Relaxed crystal structures

Li2SiO3 (Cmc21), relaxed in r2SCAN+rVV10:
{"group": "Cmc2_1", "cell": {"a": 9.323, "b": 5.342, "c": 4.648}, "sites": [["Li", "8b", 0.1738, 0.157, 0], ["Si", "4a", 0, 0.3276, 0.4975], ["O", "4a", 0, 0.3831, 0.8533], ["O", "8b", 0.1456, 0.1895, 0.4134]]}

Zn2AsN3 (Cmc21), relaxed in r2SCAN+rVV10:
{"group": "Cmc2_1", "cell": {"a": 9.567, "b": 5.559, "c": 5.142}, "sites": [["Zn", "8b", 0.1675, 0.1598, 0], ["As", "4a", 0, 0.3335, 0.4863], ["N", "4a", 0, 0.36, 0.8478], ["N", "8b", 0.1537, 0.1844, 0.3896]]}

Li2GeO3 (Cmc21), relaxed in r2SCAN+rVV10:
{"group": "Cmc2_1", "cell": {"a": 9.546, "b": 5.425, "c": 4.833}, "sites": [["Li", "8b", 0.1753, 0.1588, 0], ["Ge", "4a", 0, 0.3203, 0.4927], ["O", "4a", 0, 0.3642, 0.865], ["O", "8b", 0.1537, 0.1807, 0.3977]]}

Li2PO2N (Cmc21), relaxed in r2SCAN+rVV10:
{"group": "Cmc2_1", "cell": {"a": 8.98, "b": 5.365, "c": 4.689}, "sites": [["Li", "8b", 0.1665, 0.1584, 0], ["P", "4a", 0, 0.3443, 0.4982], ["O", "8b", 0.1402, 0.1924, 0.4153], ["N", "4a", 0, 0.3841, 0.8432]]}
